Relaxed point defects in Bi14Te13S8 (R3)

Each is one defect in a periodic cell, named by the atoms that it adds and removes. Nearby atoms may have rearranged, and its site needn't be the most stable one. Unless it was free, the lattice is the bulk crystal's, which may come from another functional.

One interstitial Bi atom (Bi29S16Te26, charge +3), relaxed in r2SCAN+rVV10:
71
Lattice="-11.2115 0 0 -5.6058 -9.7095 0 -5.6058 -3.2365 20.2989" pbc="T T T"
S -8.782 -6.766 0.034
S -12.143 -4.108 0.001
S -5.639 -9.669 0.078
S -12.798 -8.257 0.111
S -4.804 -5.503 0.075
S -8.032 -2.713 0.111
S -4.011 -1.315 0.111
Bi -6.415 -7.345 1.806
Bi -5.602 -3.176 1.844
Bi -8.845 -0.403 1.835
Bi -10.399 -8.707 1.867
Bi -13.658 -5.966 1.892
Bi -9.614 -4.556 1.877
Bi -1.6 -1.771 1.866
Te -7.985 -9.182 3.626
Te -15.271 -7.828 3.625
Te -11.228 -6.403 3.626
Te -7.238 -5.026 3.594
Te -3.223 -3.641 3.626
Te -10.432 -2.208 3.642
Te -6.422 -0.844 3.583
Te -12.839 -8.384 6.53
Te -8.779 -7.019 6.53
Te -4.795 -5.629 6.521
Te -11.969 -4.192 6.546
Te -8.01 -2.811 6.524
Te -3.952 -1.428 6.503
S -16.782 -9.771 6.911
Bi -5.587 -3.293 8.245
Bi -14.51 -10.197 8.285
Bi -10.402 -8.838 8.252
Bi -6.362 -7.535 8.309
Bi -13.608 -6.056 8.281
Bi -9.585 -4.683 8.284
Bi -12.753 -1.839 8.299
S -8 -9.307 10.047
S -11.201 -6.536 10.029
S -7.128 -5.171 10.029
S -14.361 -3.701 10.013
S -10.406 -2.382 10.049
S -12.02 -10.721 10.075
S -15.212 -7.923 10.058
Bi -11.995 -4.243 11.594
Bi -12.716 -8.451 11.728
Bi -8.784 -7.128 11.709
Bi -16.135 -5.57 11.699
Bi -7.935 -2.745 11.72
Bi -9.609 -11.203 11.765
Bi -16.717 -9.744 11.779
Te -13.656 -6.13 13.478
Te -9.523 -4.716 13.469
Te -18.398 -11.618 13.554
Te -14.365 -10.217 13.59
Te -10.38 -8.859 13.582
Te -17.618 -7.437 13.555
Te -5.615 -3.281 13.584
Bi -11.908 -4.488 15.371
Te -19.268 -9.162 16.831
Te -15.241 -7.818 16.829
Te -7.212 -5.03 16.842
Te -16 -11.959 16.934
Te -11.997 -10.561 16.858
Te -14.456 -3.644 16.952
S -11.273 -6.306 17.313
Bi -13.539 -12.439 18.678
Bi -20.854 -10.906 18.713
Bi -16.916 -9.577 18.679
Bi -12.905 -8.27 18.67
Bi -8.829 -6.83 18.659
Bi -16.07 -5.552 18.677
Bi -12.03 -4.084 18.939

S in place of one Bi atom (Bi27S17Te26, charge +1), relaxed in r2SCAN+rVV10:
70
Lattice="-11.2115 0 0 -5.6058 -9.7095 0 -5.6058 -3.2365 20.2989" pbc="T T T"
S -8.869 -6.898 0.016
S -11.175 -0.104 0.019
S -12.693 -8.366 0.085
S -4.749 -5.53 0.068
S -12.055 -4.203 0.133
S -8.039 -2.746 0.092
S -4.005 -1.427 0.109
Bi -10.418 -8.755 1.736
Bi -9.643 -4.724 1.715
Bi -5.53 -3.238 1.742
Bi -1.494 -1.856 1.726
Bi -8.819 -0.539 1.707
Bi -13.649 -5.972 1.756
S -6.378 -7.413 2.485
Te -7.836 -9.138 3.636
Te -15.399 -7.872 3.64
Te -11.249 -6.481 3.571
Te -7.181 -5.216 3.593
Te -3.183 -3.66 3.575
Te -10.361 -2.339 3.561
Te -6.404 -0.911 3.551
Te -12.902 -8.311 6.523
Te -8.01 -2.795 6.528
Te -3.93 -1.337 6.518
Te -8.806 -6.956 6.593
Te -4.799 -5.568 6.58
Te -11.988 -4.122 6.574
S -16.82 -9.703 6.983
Bi -14.507 -10.142 8.347
Bi -10.445 -8.778 8.323
Bi -13.616 -5.971 8.344
Bi -5.611 -3.22 8.333
Bi -6.391 -7.452 8.368
Bi -9.606 -4.615 8.355
Bi -12.768 -1.772 8.36
S -12.07 -10.643 10.037
S -7.146 -5.07 10.049
S -8.072 -9.214 10.066
S -15.207 -7.858 10.072
S -11.212 -6.472 10.078
S -14.412 -3.64 10.055
S -10.396 -2.311 10.084
Bi -9.623 -11.082 11.806
Bi -16.814 -9.697 11.837
Bi -12.803 -8.309 11.811
Bi -8.823 -6.916 11.825
Bi -16.006 -5.525 11.829
Bi -12.017 -4.154 11.818
Bi -8.005 -2.771 11.817
Te -18.451 -11.535 13.609
Te -14.424 -10.159 13.61
Te -10.423 -8.747 13.616
Te -17.624 -7.368 13.612
Te -13.602 -5.997 13.621
Te -9.638 -4.602 13.618
Te -5.61 -3.204 13.623
Te -15.971 -12.097 16.818
Te -19.263 -9.269 16.804
Te -15.123 -7.888 16.797
Te -7.239 -5.091 16.802
Te -14.379 -3.728 16.828
Te -11.971 -10.63 16.872
S -11.217 -6.525 17.269
Bi -13.569 -12.496 18.63
Bi -20.808 -11.1 18.647
Bi -16.751 -9.747 18.56
Bi -8.924 -6.986 18.613
Bi -16.05 -5.521 18.567
Bi -11.976 -4.252 18.614
Bi -12.79 -8.313 18.672

Te in place of one Bi atom (Bi27S16Te27, charge +1), loosely relaxed in r2SCAN+rVV10:
70
Lattice="-11.2115 0 0 -5.6058 -9.7095 0 -5.6058 -3.2365 20.2989" pbc="T T T"
S -12.745 -8.36 0.008
S -8.761 -6.915 0.022
S -12.059 -4.187 0.026
S -8.024 -2.765 0.025
S -3.998 -1.386 0.032
S -5.613 -9.673 0.055
S -4.815 -5.59 0.062
Bi -10.417 -8.771 1.724
Bi -13.602 -5.997 1.735
Bi -9.627 -4.651 1.725
Bi -5.569 -3.226 1.734
Bi -1.555 -1.861 1.727
Bi -8.799 -0.495 1.717
Te -6.387 -7.421 1.783
Te -7.93 -9.18 3.523
Te -15.319 -7.861 3.521
Te -11.232 -6.472 3.549
Te -7.191 -5.155 3.5
Te -3.192 -3.678 3.537
Te -10.388 -2.31 3.541
Te -6.401 -0.908 3.539
Te -12.871 -8.323 6.598
Te -8.796 -6.978 6.627
Te -4.8 -5.582 6.617
Te -11.984 -4.135 6.625
Te -8.016 -2.783 6.602
Te -3.95 -1.368 6.593
S -16.809 -9.717 7.036
Bi -14.497 -10.156 8.414
Bi -10.444 -8.793 8.385
Bi -6.382 -7.466 8.417
Bi -13.616 -5.98 8.397
Bi -9.596 -4.635 8.402
Bi -5.606 -3.231 8.392
Bi -12.765 -1.782 8.419
S -12.061 -10.653 10.116
S -8.04 -9.239 10.139
S -15.205 -7.856 10.142
S -11.212 -6.475 10.141
S -7.159 -5.099 10.119
S -14.405 -3.651 10.119
S -10.397 -2.326 10.15
Bi -9.618 -11.092 11.873
Bi -16.81 -9.712 11.887
Bi -12.798 -8.321 11.869
Bi -8.812 -6.927 11.869
Bi -15.999 -5.541 11.878
Bi -12.012 -4.17 11.872
Bi -8.003 -2.789 11.88
Te -18.442 -11.544 13.664
Te -14.416 -10.167 13.665
Te -10.413 -8.752 13.671
Te -17.617 -7.38 13.66
Te -13.599 -6.007 13.675
Te -9.634 -4.623 13.675
Te -5.609 -3.227 13.677
Te -16.002 -12.06 16.769
Te -11.972 -10.616 16.791
Te -19.225 -9.244 16.787
Te -15.175 -7.859 16.783
Te -7.245 -5.11 16.784
Te -14.397 -3.743 16.781
S -11.197 -6.498 17.212
Bi -16.812 -9.726 18.548
Bi -16.034 -5.556 18.545
Bi -13.609 -12.461 18.558
Bi -20.802 -11.113 18.569
Bi -12.764 -8.273 18.591
Bi -8.892 -6.922 18.586
Bi -11.983 -4.234 18.577

Bi in place of one S atom (Bi29S15Te26, charge -1), loosely relaxed in r2SCAN+rVV10:
70
Lattice="-11.2115 0 0 -5.6058 -9.7095 0 -5.6058 -3.2365 20.2989" pbc="T T T"
S -4.795 -5.574 0.027
S -8.017 -2.76 0.018
S -3.99 -1.376 0.019
S -11.21 -0.003 0.021
Bi -10.414 -8.778 1.729
Bi -6.398 -7.407 1.745
Bi -13.591 -6.009 1.733
Bi -9.601 -4.643 1.723
Bi -1.59 -1.853 1.745
Bi -8.801 -0.457 1.736
Bi -5.594 -3.238 1.758
Te -8.036 -9.237 3.526
Te -15.203 -7.831 3.531
Te -11.208 -6.46 3.537
Te -7.227 -5.071 3.533
Te -3.2 -3.702 3.539
Te -10.398 -2.327 3.518
Te -6.405 -0.903 3.533
Bi -16.823 -9.726 6.437
Te -12.799 -8.318 6.658
Te -8.814 -6.939 6.662
Te -4.801 -5.542 6.657
Te -12.008 -4.194 6.656
Te -7.992 -2.801 6.651
Te -4.024 -1.409 6.652
Bi -14.513 -10.158 8.337
Bi -6.386 -7.482 8.348
Bi -12.77 -1.785 8.346
Bi -10.421 -8.796 8.462
Bi -13.631 -5.999 8.461
Bi -9.608 -4.62 8.463
Bi -5.62 -3.235 8.48
S -11.931 -10.647 10.215
S -8.018 -9.261 10.18
S -15.223 -7.86 10.178
S -11.207 -6.475 10.164
S -7.238 -5.029 10.212
S -14.472 -3.747 10.216
S -10.415 -2.305 10.165
Bi -9.621 -11.097 11.892
Bi -16.813 -9.718 11.891
Bi -12.816 -8.342 11.881
Bi -8.788 -6.942 11.892
Bi -16.008 -5.545 11.876
Bi -12.021 -4.147 11.882
Bi -8.004 -2.79 11.875
Te -18.409 -11.557 13.698
Te -14.421 -10.148 13.688
Te -10.429 -8.752 13.688
Te -17.635 -7.406 13.693
Te -13.605 -6.004 13.675
Te -9.633 -4.622 13.676
Te -5.624 -3.228 13.696
Te -16.004 -12.057 16.777
Te -11.979 -10.608 16.789
Te -19.229 -9.249 16.781
Te -15.181 -7.862 16.782
Te -7.241 -5.098 16.785
Te -14.397 -3.756 16.784
S -11.201 -6.489 17.208
Bi -13.61 -12.461 18.561
Bi -20.805 -11.116 18.56
Bi -16.816 -9.714 18.551
Bi -12.767 -8.267 18.587
Bi -8.882 -6.927 18.589
Bi -16.047 -5.558 18.562
Bi -11.988 -4.232 18.578
S -18.384 -11.596 20.291
S -14.387 -10.137 20.288
S -17.673 -7.41 20.288

Bi in place of one Te atom (Bi57S32Te51, charge -1), relaxed in r2SCAN+rVV10:
140
Lattice="-11.2115 -6.473 10.1495 0 12.9459 10.1495 -11.2115 6.473 -10.1495" pbc="T T T"
Te -11.989 2.358 -3.531
Te -8.024 3.729 -3.534
Te -15.167 5.107 -3.509
Te -7.256 7.865 -3.506
Te -14.383 9.207 -3.507
Te -10.417 10.599 -3.512
S -11.209 6.481 -3.078
Bi -9.593 1.852 -1.757
Bi -5.613 3.242 -1.756
Bi -16.811 3.25 -1.754
Bi -12.75 4.692 -1.693
Bi -8.895 6.026 -1.693
Bi -16.034 7.405 -1.725
Bi -11.984 8.72 -1.686
Bi -8.019 10.206 -1.725
Bi -11.2 12.937 -1.721
S -8.738 12.599 -0.059
S -7.163 1.339 -0.028
S -18.382 1.357 -0.021
S -14.408 2.82 -0.016
S -3.191 2.82 -0.017
S -10.369 4.063 -0.035
S -17.668 5.534 -0.016
S -6.45 5.528 -0.014
S -13.643 6.928 0.005
S -9.584 8.337 0.007
S -12.773 11.081 -0.014
S -12.056 15.244 -0.014
Bi -20.028 -0.46 1.73
Bi -8.816 -0.454 1.729
Bi -16.006 0.932 1.74
Bi -4.798 0.931 1.737
Bi -12.006 2.313 1.726
Bi -0.801 2.299 1.734
Bi -19.215 3.687 1.741
Bi -8.02 3.693 1.733
Bi -15.218 5.096 1.746
Bi -4.015 5.091 1.744
Bi -18.396 7.87 1.725
Bi -7.202 7.864 1.738
Bi -6.42 12.012 1.725
Bi -13.607 13.389 1.75
Bi -9.615 14.787 1.732
Bi -12.802 17.569 1.733
Bi -11.242 6.564 1.871
Bi -14.318 9.233 1.86
Bi -10.454 10.564 1.874
Te -17.617 -0.913 3.521
Te -6.406 -0.91 3.523
Te -13.596 0.462 3.53
Te -2.388 0.458 3.535
Te -20.842 1.841 3.537
Te -9.633 1.841 3.536
Te -16.821 3.241 3.538
Te -5.615 3.238 3.535
Te -12.834 4.614 3.533
Te -1.617 4.625 3.524
Te -20.017 6.007 3.522
Te -8.802 5.999 3.533
Te -16.036 7.418 3.546
Te -4.808 7.425 3.538
Te -15.245 11.558 3.548
Te -11.208 12.965 3.55
Te -7.224 14.337 3.523
Te -14.413 15.717 3.527
Te -10.416 17.129 3.532
Te -7.969 10.168 3.551
Bi -12.012 8.795 3.82
Te -11.982 -4.131 6.623
Te -8.023 -2.755 6.617
Te -15.186 -1.38 6.616
Te -7.232 1.385 6.62
Te -14.409 2.731 6.623
Te -10.429 4.132 6.599
Te -17.593 5.562 6.62
Te -6.361 5.574 6.625
Te -13.645 6.947 6.614
Te -2.41 6.931 6.638
Te -20.804 8.325 6.61
Te -9.565 8.316 6.614
Te -12.84 11.113 6.616
Te -1.634 11.097 6.622
Te -20.002 12.442 6.623
Te -8.776 12.427 6.603
Te -4.802 13.845 6.615
Te -16.013 13.857 6.615
S -11.208 -0.001 7.046
S -16.793 9.734 7.032
S -5.593 9.694 7.048
Bi -9.586 -4.638 8.397
Bi -12.766 -1.788 8.426
Bi -8.876 -0.441 8.423
Bi -16.05 0.915 8.396
Bi -11.983 2.248 8.417
Bi -7.988 3.722 8.398
Bi -15.208 5.064 8.398
Bi -3.978 5.052 8.428
Bi -11.208 6.466 8.388
Bi -18.382 7.91 8.413
Bi -7.146 7.907 8.427
Bi -14.493 9.267 8.418
Bi -3.269 9.25 8.425
Bi -21.643 10.617 8.393
Bi -10.426 10.631 8.386
Bi -17.583 11.948 8.419
Bi -6.385 11.949 8.416
Bi -2.4 13.434 8.398
Bi -13.608 13.454 8.393
S -11.21 -6.47 10.148
S -16.813 3.235 10.15
S -5.692 3.255 10.109
S -12.772 4.592 10.128
S -8.816 6.06 10.124
S -15.997 7.395 10.146
S -12.056 8.77 10.126
S -19.224 10.186 10.148
S -11.205 12.932 10.136
S -10.403 -2.328 10.157
S -13.629 0.459 10.156
S -9.616 1.867 10.151
S -4.79 7.385 10.162
S -8.024 10.171 10.154
S -15.203 11.576 10.155
S -3.99 11.575 10.155
Bi -11.206 0 11.899
Bi -14.421 2.779 11.88
Bi -10.396 4.165 11.89
Bi -6.401 5.524 11.877
Bi -13.613 6.924 11.881
Bi -9.618 8.325 11.885
Bi -16.818 9.707 11.896
Bi -5.602 9.708 11.901
Bi -12.8 11.102 11.875
Te -12.01 2.324 13.673
Te -7.99 3.692 13.688
Te -15.236 5.079 13.678
Te -11.215 6.476 13.684
Te -7.224 7.863 13.67
Te -14.414 9.241 13.667
Te -10.417 10.664 13.682
